Relaxed structures from a DFT study of an O vacancy near the interface of SiO2 on the polar faces of GaN

They can include metastable forms and reference structures, such as a clean host or a free molecule. Learned potentials proposed many of the starting structures, and made any amorphous part.

A periodic cell (Ga79H6N75O72Si33, charge +1, net moment 1 μB), relaxed in r2SCAN:
265
Lattice="11.4786 0 0 -0.4415 11.4701 0 0.483 -0.349 25.1699" pbc="T T T"
N 8.49 7.274 0.48
N 2.321 8.886 0.469
N 4.62 11.15 0.615
N 9.405 4.231 0.693
N 3.244 5.768 0.73
N 0.142 6.52 0.728
N 5.436 8.05 0.7
N 6.279 4.927 0.751
N 10.738 9.614 0.828
N 7.749 10.387 0.808
N 1.917 0.507 0.865
N 10.338 1.231 0.903
N 7.225 1.964 0.9
N 1.031 3.509 0.859
N 4.136 2.767 0.987
Ga 4.099 9.386 1.238
Ga 8.044 5.49 1.257
Ga 1.902 7.093 1.287
Ga 10.282 7.786 1.255
Ga 7.223 8.593 1.332
Ga 1.049 10.14 1.347
Ga 6.791 0.151 1.388
Ga 3.748 0.926 1.368
Ga 9.002 2.478 1.438
Ga 11.143 4.78 1.374
Ga 5.021 6.239 1.383
Ga 0.584 1.746 1.514
Ga 5.911 3.228 1.532
Ga 2.782 4.034 1.457
Ga 9.473 10.931 1.491
N 8.082 5.539 3.249
N 10.27 7.818 3.244
N 4.111 9.354 3.227
N 6.777 0.156 3.345
N 3.7 0.927 3.343
N 11.164 4.761 3.33
N 5.008 6.293 3.319
N 1.917 7.084 3.259
N 7.212 8.577 3.278
N 1.039 10.111 3.297
N 0.601 1.716 3.43
N 8.974 2.477 3.389
N 5.894 3.23 3.443
N 2.784 4.015 3.386
N 9.435 10.886 3.413
Ga 0.137 6.563 3.908
Ga 8.528 7.299 3.939
Ga 5.436 8.086 3.926
Ga 2.367 8.853 3.937
Ga 1.931 0.418 3.977
Ga 10.306 1.208 4.032
Ga 7.216 1.938 4.014
Ga 4.11 2.719 4.005
Ga 1.015 3.511 4.01
Ga 9.39 4.278 3.968
Ga 6.341 5.036 3.983
Ga 3.237 5.811 3.955
Ga 10.756 9.581 3.954
Ga 7.659 10.352 3.979
Ga 4.568 11.115 3.965
N 1.909 0.415 5.93
N 1.013 3.493 5.944
N 9.383 4.271 5.922
N 6.324 5.035 5.931
N 3.248 5.804 5.897
N 0.143 6.559 5.88
N 8.521 7.305 5.902
N 5.445 8.083 5.896
N 2.367 8.862 5.894
N 10.761 9.593 5.908
N 7.658 10.353 5.932
N 4.565 11.12 5.926
N 10.304 1.194 5.98
N 7.199 1.947 5.952
N 4.104 2.728 5.953
Ga 3.671 0.928 6.545
Ga 2.778 4.032 6.54
Ga 11.158 4.77 6.525
Ga 1.923 7.075 6.509
Ga 10.283 7.824 6.537
Ga 6.777 0.159 6.567
Ga 0.606 1.701 6.579
Ga 8.961 2.476 6.557
Ga 5.884 3.249 6.56
Ga 8.07 5.538 6.601
Ga 5.005 6.306 6.572
Ga 7.205 8.577 6.572
Ga 4.127 9.339 6.572
Ga 1.033 10.108 6.574
Ga 9.431 10.854 6.563
N 1.943 7.082 8.439
N 6.782 0.162 8.519
N 3.658 0.935 8.495
N 8.946 2.461 8.495
N 5.871 3.255 8.512
N 2.755 4.052 8.477
N 11.144 4.754 8.469
N 5.008 6.302 8.537
N 10.27 7.827 8.489
N 7.211 8.578 8.537
N 4.135 9.335 8.544
N 9.447 10.842 8.518
N 0.619 1.696 8.557
N 8.047 5.525 8.573
N 1.031 10.111 8.552
Ga 0.171 6.56 8.993
Ga 10.28 1.185 9.073
Ga 7.178 1.962 9.143
Ga 4.071 2.759 9.051
Ga 1.012 3.525 9.121
Ga 9.384 4.232 9.141
Ga 4.559 11.155 9.098
Ga 1.939 0.402 9.2
Ga 3.233 5.812 9.171
Ga 8.523 7.306 9.199
Ga 5.472 8.056 9.207
Ga 2.35 8.826 9.167
Ga 10.76 9.568 9.213
Ga 7.679 10.36 9.175
Ga 6.271 5.015 9.251
N 4.002 2.79 10.935
N 0.235 6.557 10.86
N 10.29 1.184 10.994
N 4.53 11.185 11.049
N 7.137 1.961 11.098
N 0.959 3.521 11.133
N 9.369 4.194 11.086
N 3.235 5.814 11.094
N 2.382 8.846 11.134
N 7.727 10.381 11.115
N 8.517 7.28 11.184
N 5.489 8.08 11.225
N 10.799 9.497 11.222
N 1.946 0.418 11.311
N 6.203 4.993 11.291
Ga 0.548 1.699 11.472
Ga 4.151 9.39 11.492
Ga 11.122 4.871 11.566
Ga 10.357 7.627 11.645
Ga 6.78 0.16 11.709
Ga 3.767 1.068 11.716
Ga 8.933 2.406 11.726
Ga 5.733 3.135 11.709
Ga 9.51 10.867 11.739
Ga 2.76 4.051 11.771
Ga 8.025 5.459 11.762
Ga 1.9 7.034 11.796
Ga 7.269 8.632 11.888
Ga 4.887 6.336 11.983
Ga 1.064 10.041 11.966
O 10.667 5.997 13.047
O 4.85 1.948 13.171
H 2.759 3.962 13.296
H 1.676 6.944 13.302
O 10.558 -0.137 13.405
O 8.777 1.849 13.447
O 5.94 11.059 13.362
O 8.196 5.267 13.553
O 7.397 8.888 13.697
O 1.308 9.692 13.74
O 4.535 6.648 13.785
Si 9.65 5.46 14.193
Si 9.558 0.744 14.332
Si 6.832 10.231 14.422
Si 4.904 2.28 14.777
O 6.007 3.502 14.83
O 10.159 4.073 14.821
O 8.047 11.174 14.993
Si 3.73 6.695 15.188
Si 1.967 9.418 15.166
O 3.47 2.796 15.298
O 2.769 5.373 15.343
O 9.71 6.639 15.308
O 2.74 7.994 15.32
O 3.092 10.568 15.426
O 10.459 1.52 15.46
O 5.74 9.957 15.615
O 5.316 1.015 15.692
O 0.96 3.322 15.655
Si 10.861 3.043 15.846
Si 2.455 3.892 15.913
O 7.379 5.705 16.005
Si 6.743 4.186 16.101
Si 4.53 10.936 16.082
O 0.762 9.519 16.339
Si 8.536 6.793 16.373
O 4.743 6.737 16.51
O 8.202 8.406 16.456
O 7.858 3.14 16.612
O 5.602 4.363 17.241
O 10.322 3.283 17.379
O 2.609 3.954 17.505
O 7.645 10.747 17.666
O 4.377 10.754 17.676
Si 5.259 5.861 17.79
Si 8.354 9.308 17.781
Si 8.802 3.082 17.932
O 9.089 6.47 17.865
Si 0.322 9.539 17.873
O 10.049 9.761 18.334
O 6.595 6.345 18.636
O 0.542 8.116 18.566
O 0.977 10.801 18.641
O 8.608 1.667 18.684
Si 2.783 4.757 18.874
O 4.075 5.73 18.866
Si 7.927 0.248 18.983
O 8.315 4.24 18.962
Si 8.111 5.846 19.013
Si 4.918 -0.237 19.204
O 1.511 5.708 19.154
O 3.965 1.056 19.395
O 6.418 0.315 19.468
Si 1.09 7.133 19.749
O 2.958 3.612 19.969
O 4.098 9.932 20.117
Si 9.704 10.128 20.1
O 8.316 10.904 20.121
Si 1.334 -0.125 20.197
Si 3.207 2.094 20.392
O 8.643 6.401 20.424
O 2.352 7.895 20.402
O 1.728 1.399 20.488
O 10.817 11.146 20.583
O 11.34 6.811 20.762
O 9.66 8.759 20.89
Si 2.946 9.266 21.049
O 1.755 10.361 21.109
Si 9.834 7.169 21.206
O 4.096 2.269 21.711
O 5.373 0.053 22.363
O 3.313 8.91 22.58
O 9.661 6.799 22.771
Si 4.907 1.501 22.86
O 5.795 8.982 23.42
O 4.945 4.458 23.532
O 11.073 4.66 23.524
O 1.129 7.694 23.539
O 6.127 2.244 23.624
O 9.836 2.275 23.596
O 8.39 4.438 23.614
O 2.36 5.078 23.558
O 1.168 1.226 23.73
O 7.019 6.613 23.657
O 8.414 8.71 23.698
O 7.818 -0.203 23.779
O 4.33 6.91 23.813
Ga 5.635 10.715 23.81
O 9.953 10.708 23.782
Ga 0.798 5.932 23.942
Si 8.562 7.127 23.914
Si 2.304 8.729 23.855
O 1.682 10.24 23.888
O 3.738 1.078 23.97
Si 9.822 3.81 24.038
Ga 6.643 4.029 23.986
Ga 10.9 0.94 24.104
Si 3.811 5.393 24.105
Si 5.769 7.583 24.104
Si 8.487 10.222 24.209
Si 2.352 0.319 24.28
H 7.669 1.586 25.044
H 1.529 3.105 25.005
H 11.174 9.384 24.98
H 4.685 2.451 25.143

A periodic cell (Ga79H6N75O72Si33, charge +1, net moment 1 μB), relaxed in r2SCAN:
265
Lattice="11.4786 0 0 -0.4415 11.4701 0 0.483 -0.349 25.1699" pbc="T T T"
N 8.487 7.311 0.442
N 2.317 8.92 0.464
N 4.613 11.186 0.63
N 9.403 4.263 0.689
N 6.273 4.954 0.741
N 3.239 5.795 0.73
N 0.139 6.547 0.732
N 5.431 8.076 0.696
N 10.736 9.647 0.831
N 7.743 10.422 0.818
N 1.919 0.541 0.874
N 10.332 1.263 0.912
N 7.223 1.994 0.905
N 1.031 3.536 0.866
N 4.141 2.791 0.99
Ga 8.04 5.527 1.23
Ga 10.276 7.814 1.238
Ga 4.096 9.414 1.229
Ga 1.899 7.124 1.279
Ga 7.223 8.619 1.312
Ga 1.051 10.169 1.344
Ga 6.787 0.181 1.393
Ga 3.747 0.953 1.382
Ga 8.999 2.511 1.439
Ga 11.142 4.807 1.37
Ga 5.019 6.265 1.374
Ga 0.581 1.772 1.518
Ga 5.913 3.259 1.531
Ga 2.785 4.058 1.453
Ga 9.469 10.961 1.491
N 8.089 5.551 3.241
N 10.274 7.83 3.239
N 4.118 9.367 3.23
N 11.17 4.77 3.332
N 5.015 6.302 3.318
N 1.924 7.096 3.26
N 7.22 8.588 3.272
N 1.047 10.124 3.302
N 6.784 0.17 3.356
N 3.707 0.939 3.358
N 0.606 1.726 3.44
N 8.979 2.489 3.396
N 5.903 3.24 3.449
N 2.791 4.023 3.389
N 9.441 10.899 3.42
Ga 3.244 5.819 3.949
Ga 0.142 6.572 3.899
Ga 8.534 7.307 3.931
Ga 5.444 8.095 3.918
Ga 2.376 8.862 3.935
Ga 10.761 9.59 3.949
Ga 1.937 0.43 3.983
Ga 10.311 1.219 4.035
Ga 7.224 1.948 4.021
Ga 4.119 2.729 4.011
Ga 1.023 3.521 4.013
Ga 9.396 4.289 3.967
Ga 6.351 5.046 3.979
Ga 7.665 10.361 3.978
Ga 4.577 11.124 3.967
N 1.926 0.414 5.946
N 9.398 4.261 5.929
N 6.344 5.026 5.936
N 3.264 5.793 5.897
N 0.155 6.55 5.877
N 8.536 7.294 5.903
N 5.46 8.076 5.897
N 2.384 8.854 5.901
N 10.772 9.586 5.909
N 7.671 10.347 5.942
N 4.584 11.114 5.935
N 10.319 1.189 5.99
N 7.218 1.939 5.967
N 4.123 2.718 5.965
N 1.028 3.488 5.954
Ga 2.796 4.021 6.543
Ga 11.17 4.763 6.529
Ga 1.935 7.06 6.5
Ga 10.299 7.814 6.533
Ga 6.792 0.153 6.58
Ga 3.695 0.916 6.556
Ga 0.618 1.696 6.589
Ga 8.98 2.468 6.573
Ga 5.904 3.239 6.569
Ga 8.089 5.526 6.606
Ga 5.021 6.294 6.565
Ga 7.223 8.564 6.567
Ga 4.148 9.333 6.572
Ga 1.045 10.101 6.566
Ga 9.447 10.849 6.564
N 1.958 7.044 8.433
N 6.806 0.143 8.546
N 3.699 0.902 8.517
N 8.977 2.433 8.521
N 5.902 3.225 8.528
N 2.782 4.021 8.483
N 11.161 4.73 8.479
N 5.032 6.269 8.534
N 10.293 7.8 8.49
N 7.237 8.545 8.539
N 1.049 10.089 8.546
N 9.468 10.824 8.528
N 0.636 1.676 8.581
N 8.078 5.491 8.586
N 4.165 9.317 8.557
Ga 0.188 6.531 9.006
Ga 10.301 1.156 9.111
Ga 4.101 2.732 9.062
Ga 1.035 3.513 9.126
Ga 2.367 8.791 9.127
Ga 4.597 11.127 9.14
Ga 1.968 0.379 9.187
Ga 7.215 1.942 9.173
Ga 9.413 4.2 9.176
Ga 3.258 5.783 9.168
Ga 8.552 7.271 9.2
Ga 5.497 8.018 9.196
Ga 10.777 9.54 9.203
Ga 7.703 10.328 9.167
Ga 6.3 4.985 9.255
N 4.04 2.746 10.948
N 0.248 6.513 10.878
N 10.328 1.134 11.063
N 7.191 1.926 11.14
N 0.987 3.506 11.141
N 9.403 4.136 11.135
N 3.267 5.774 11.091
N 2.395 8.789 11.079
N 7.752 10.324 11.107
N 4.591 11.123 11.149
N 8.548 7.23 11.191
N 5.508 8.022 11.224
N 10.818 9.459 11.211
N 1.988 0.392 11.282
N 6.243 4.944 11.286
Ga 0.604 1.684 11.439
Ga 4.15 9.31 11.455
Ga 11.14 4.843 11.62
Ga 6.849 0.121 11.732
Ga 3.8 1.031 11.748
Ga 5.768 3.096 11.731
Ga 10.383 7.589 11.674
Ga 8.971 2.351 11.821
Ga 2.794 4.017 11.777
Ga 8.054 5.409 11.79
Ga 1.925 6.99 11.783
Ga 7.291 8.572 11.841
Ga 9.53 10.805 11.754
Ga 1.1 10.01 11.88
Ga 4.929 6.261 11.986
O 10.66 5.997 13.095
O 4.884 1.911 13.188
H 2.788 3.923 13.299
H 1.715 6.91 13.29
O 6.916 -0.124 13.514
O 10.019 11.097 13.504
O 8.887 1.752 13.571
O 8.208 5.205 13.58
O 1.405 9.703 13.624
O 7.371 8.837 13.666
O 4.676 6.431 13.805
Si 9.632 5.489 14.263
Si 9.674 0.657 14.44
Si 6.907 10.149 14.453
Si 4.929 2.319 14.782
O 5.994 3.567 14.791
O 10.168 4.115 14.919
Si 2.171 9.434 14.994
O 2.982 8.028 15.063
Si 3.8 6.625 15.155
O 3.264 10.642 15.166
O 3.478 2.796 15.292
O 2.744 5.372 15.329
O 9.589 6.733 15.309
O 8.296 10.85 15.39
O 10.544 1.473 15.528
O 5.752 9.979 15.565
O 5.412 1.084 15.709
O 0.961 3.309 15.672
Si 10.869 3.044 15.91
Si 2.457 3.887 15.922
O 7.284 5.804 15.988
Si 4.572 11.012 16.043
Si 6.722 4.262 16.073
O 1.099 9.505 16.223
Si 8.407 6.934 16.382
O 7.949 8.51 16.427
O 7.875 3.231 16.539
O 4.675 6.692 16.561
Si 8.293 10 16.956
O 5.585 4.342 17.23
O 10.289 3.216 17.427
O 2.61 3.93 17.508
O 4.276 10.833 17.612
O 7.137 10.86 17.655
Si 5.187 5.806 17.84
Si 1.436 9.401 17.814
Si 8.73 3.097 17.918
O 8.955 6.595 17.862
O 9.498 9.955 18.044
O 0.512 8.234 18.523
O 1.153 10.849 18.54
O 8.411 1.693 18.642
O 6.496 6.331 18.677
O 8.274 4.283 18.914
Si 2.665 4.737 18.891
O 4.022 5.62 18.93
Si 7.666 0.306 19.01
O 1.419 5.748 19.035
Si 8.035 5.883 19
Si 4.713 -0.122 19.152
O 3.786 1.199 19.249
O 6.176 0.447 19.544
Si 1.014 7.176 19.663
Si 9.464 10.151 19.718
O 2.645 3.6 20.015
Si 1.197 -0.219 20.078
O 3.823 10.084 20.083
O 8.093 10.925 20.065
O 10.636 11.142 20.167
Si 3.031 2.088 20.383
O 8.564 6.373 20.429
O 2.327 7.824 20.371
O 1.645 1.252 20.576
O 9.501 8.783 20.561
O 11.26 6.875 20.674
Si 2.762 9.259 21.009
Si 9.749 7.266 21.081
O 1.413 10.16 21.071
O 4.023 2.261 21.641
O 5.324 0.084 22.369
O 3.239 8.944 22.523
O 9.621 6.947 22.68
Si 4.859 1.547 22.814
O 5.724 9.036 23.441
O 4.925 4.507 23.519
O 11.025 4.748 23.512
O 6.091 2.294 23.563
O 9.83 2.323 23.594
O 8.371 4.487 23.614
O 2.336 5.116 23.567
O 6.995 6.662 23.631
O 1.091 7.748 23.566
O 8.339 8.773 23.705
O 7.792 -0.14 23.811
O 1.151 1.281 23.767
O 4.301 6.955 23.816
Si 2.284 8.774 23.837
O 9.935 10.747 23.799
Ga 5.611 10.775 23.809
Ga 0.78 5.982 23.934
Si 8.542 7.188 23.859
O 1.688 10.295 23.891
O 3.711 1.158 23.963
Si 9.806 3.859 24.029
Ga 6.622 4.061 23.96
Ga 10.884 0.98 24.106
Si 3.791 5.434 24.101
Si 5.746 7.625 24.095
Si 8.464 10.276 24.215
Si 2.345 0.372 24.286
H 7.672 1.609 25.049
H 1.529 3.122 25.013
H 11.171 9.418 24.984
H 4.688 2.458 25.144

A periodic cell (Ga79H6N75O72Si33, charge +2), relaxed in r2SCAN:
265
Lattice="11.4786 0 0 -0.4415 11.4701 0 0.483 -0.349 25.1699" pbc="T T T"
N 2.272 8.86 0.43
N 8.438 7.241 0.46
N 4.53 11.125 0.611
N 9.356 4.192 0.66
N 6.228 4.9 0.732
N 3.201 5.743 0.701
N 0.095 6.489 0.695
N 5.386 8.03 0.681
N 7.7 10.388 0.728
N 1.844 0.47 0.82
N 10.254 1.152 0.756
N 0.975 3.47 0.819
N 10.678 9.575 0.772
N 7.156 1.944 0.871
N 4.082 2.736 0.969
Ga 7.994 5.453 1.244
Ga 10.233 7.74 1.237
Ga 4.037 9.351 1.234
Ga 11.097 4.749 1.346
Ga 1.856 7.066 1.26
Ga 7.177 8.56 1.301
Ga 1.002 10.099 1.313
Ga 6.714 0.139 1.359
Ga 3.667 0.905 1.363
Ga 8.941 2.434 1.387
Ga 2.731 4.006 1.429
Ga 4.974 6.214 1.368
Ga 0.508 1.702 1.45
Ga 5.851 3.208 1.524
Ga 9.419 10.881 1.457
N 8.049 5.5 3.232
N 1.882 7.05 3.236
N 10.236 7.782 3.22
N 7.181 8.55 3.246
N 4.074 9.32 3.218
N 6.738 0.12 3.315
N 3.653 0.894 3.331
N 8.944 2.429 3.339
N 11.129 4.724 3.302
N 4.976 6.259 3.304
N 1 10.075 3.267
N 0.545 1.675 3.371
N 5.859 3.194 3.433
N 2.746 3.978 3.361
N 9.396 10.849 3.367
Ga 9.359 4.233 3.946
Ga 3.202 5.774 3.938
Ga 0.105 6.524 3.89
Ga 8.495 7.262 3.922
Ga 5.403 8.053 3.913
Ga 2.33 8.817 3.925
Ga 10.722 9.543 3.935
Ga 1.884 0.384 3.957
Ga 10.267 1.168 4.016
Ga 7.185 1.9 3.997
Ga 4.073 2.684 3.998
Ga 0.978 3.468 3.983
Ga 6.308 5 3.976
Ga 7.62 10.32 3.965
Ga 4.528 11.083 3.953
N 1.888 0.38 5.916
N 7.187 1.904 5.939
N 4.088 2.683 5.946
N 0.994 3.447 5.922
N 9.365 4.221 5.903
N 6.31 4.992 5.924
N 3.23 5.76 5.881
N 0.123 6.516 5.861
N 8.503 7.263 5.886
N 5.428 8.046 5.885
N 2.348 8.823 5.884
N 10.737 9.555 5.888
N 7.639 10.317 5.92
N 4.55 11.083 5.916
N 10.285 1.151 5.962
Ga 3.657 0.884 6.547
Ga 2.761 3.987 6.531
Ga 11.139 4.726 6.513
Ga 1.905 7.03 6.495
Ga 10.268 7.782 6.527
Ga 6.758 0.121 6.573
Ga 0.585 1.661 6.577
Ga 8.947 2.433 6.56
Ga 5.871 3.204 6.557
Ga 8.059 5.493 6.593
Ga 4.989 6.263 6.56
Ga 7.192 8.535 6.562
Ga 4.113 9.304 6.568
Ga 1.012 10.07 6.561
Ga 9.414 10.815 6.562
N 1.938 7.03 8.425
N 6.782 0.121 8.536
N 3.671 0.88 8.507
N 8.953 2.412 8.503
N 5.877 3.202 8.513
N 2.757 3.999 8.47
N 11.139 4.708 8.46
N 5.009 6.253 8.525
N 10.271 7.784 8.481
N 7.215 8.532 8.528
N 1.025 10.07 8.54
N 9.446 10.801 8.521
N 0.614 1.652 8.561
N 8.056 5.475 8.569
N 4.138 9.301 8.552
Ga 0.167 6.511 8.995
Ga 10.28 1.138 9.1
Ga 4.077 2.711 9.06
Ga 1.011 3.489 9.116
Ga 2.342 8.777 9.142
Ga 4.572 11.111 9.142
Ga 1.944 0.357 9.194
Ga 7.191 1.922 9.167
Ga 9.39 4.182 9.161
Ga 6.28 4.965 9.244
Ga 3.234 5.764 9.161
Ga 8.529 7.257 9.196
Ga 5.476 8.006 9.191
Ga 10.76 9.521 9.213
Ga 7.681 10.311 9.175
N 4.027 2.737 10.948
N 0.238 6.502 10.863
N 10.312 1.128 11.043
N 7.176 1.918 11.131
N 0.973 3.489 11.126
N 9.386 4.133 11.117
N 3.251 5.766 11.084
N 2.378 8.791 11.1
N 7.743 10.324 11.118
N 8.533 7.231 11.188
N 5.503 8.028 11.212
N 10.815 9.451 11.23
N 4.577 11.123 11.156
N 1.975 0.381 11.296
N 6.234 4.938 11.271
Ga 0.587 1.669 11.446
Ga 4.139 9.306 11.468
Ga 11.129 4.829 11.601
Ga 6.837 0.12 11.745
Ga 5.757 3.095 11.735
Ga 10.373 7.575 11.667
Ga 3.791 1.033 11.759
Ga 8.958 2.35 11.797
Ga 2.777 4.008 11.773
Ga 8.042 5.409 11.784
Ga 1.91 6.982 11.785
Ga 9.528 10.807 11.758
Ga 7.281 8.576 11.865
Ga 1.092 10.004 11.946
Ga 4.923 6.264 11.957
O 10.672 5.974 13.078
O 4.911 1.995 13.216
H 2.752 3.917 13.297
H 1.699 6.93 13.294
O 6.86 -0.115 13.531
O 10.09 11.175 13.482
O 8.891 1.779 13.557
O 8.206 5.251 13.574
O 7.381 8.886 13.691
O 1.401 9.755 13.712
O 4.702 6.51 13.761
Si 9.637 5.503 14.254
Si 9.727 0.723 14.422
Si 6.936 10.204 14.487
Si 4.975 2.388 14.819
O 6.08 3.596 14.884
O 10.134 4.134 14.949
Si 2.25 9.508 15.047
Si 3.859 6.694 15.131
O 3.009 8.078 15.081
O 3.399 10.672 15.094
O 3.525 2.877 15.334
O 2.805 5.445 15.304
O 9.657 6.763 15.281
O 8.339 10.935 15.353
O 10.583 1.536 15.526
O 5.446 1.15 15.744
O 0.986 3.399 15.659
O 5.895 10.085 15.712
Si 10.9 3.104 15.932
Si 2.485 3.979 15.916
O 7.405 5.792 16.049
Si 4.634 11.071 16.057
Si 6.786 4.272 16.186
Si 8.508 6.964 16.388
O 8.095 8.555 16.428
O 1.37 9.675 16.399
O 4.802 6.778 16.487
O 7.883 3.223 16.751
Si 8.754 9.996 16.778
O 10.336 9.895 16.936
O 5.614 4.433 17.298
O 10.358 3.278 17.464
O 2.594 4.09 17.503
Si 0.328 9.661 17.61
O 4.289 10.864 17.609
Si 5.267 5.942 17.816
O 9.078 6.651 17.865
O 8.115 10.734 18.041
Si 8.837 3.165 18.072
O 0.372 8.237 18.385
O 6.589 6.429 18.665
O 0.597 10.867 18.677
O 8.634 1.767 18.874
Si 2.743 4.904 18.872
O 4.04 5.876 18.852
O 8.423 4.411 19.041
Si 8.132 6.018 19.027
Si 4.959 -0.154 19.148
O 1.452 5.85 19.12
Si 8.104 0.276 19.244
O 6.514 0.213 19.374
O 4.111 1.212 19.371
Si 0.973 7.319 19.589
O 2.965 3.738 19.947
O 4.066 10.039 20.06
Si 1.194 -0.02 20.19
O 2.244 8.085 20.226
O 1.728 1.494 20.271
Si 3.2 2.191 20.3
O 8.589 6.706 20.412
O 8.713 -0.246 20.669
O 11.257 7.064 20.668
O 11.249 -0.037 20.959
Si 2.879 9.386 20.951
O 1.725 10.514 21.06
Si 9.794 7.401 21.235
O 9.626 9.023 21.214
Si 9.539 10.606 21.441
O 3.97 2.317 21.711
O 5.263 0.074 22.329
O 3.247 8.935 22.478
Si 4.802 1.53 22.819
O 9.655 6.808 22.76
O 9.556 10.854 23.168
O 5.772 9 23.431
O 9.721 2.286 23.525
O 4.926 4.523 23.475
O 11.038 4.623 23.499
O 2.317 5.054 23.539
O 1.093 7.665 23.493
O 1.079 1.136 23.64
O 6.027 2.259 23.599
O 8.34 4.488 23.61
O 6.964 6.632 23.621
O 8.415 8.691 23.693
O 7.617 -0.185 23.799
O 4.247 6.944 23.798
Si 2.279 8.695 23.779
O 1.611 10.193 23.85
Ga 5.426 10.716 23.804
O 3.648 1.074 23.946
Ga 0.753 5.909 23.901
Si 8.525 7.076 23.886
Ga 10.814 0.972 23.985
Si 9.761 3.818 24.006
Ga 6.588 4.029 23.961
Si 3.764 5.401 24.073
Si 5.708 7.582 24.084
Si 8.259 10.2 24.136
Si 2.283 0.273 24.233
H 11.182 9.269 24.921
H 7.573 1.574 25.017
H 1.486 3.102 24.964
H 4.651 2.408 25.125
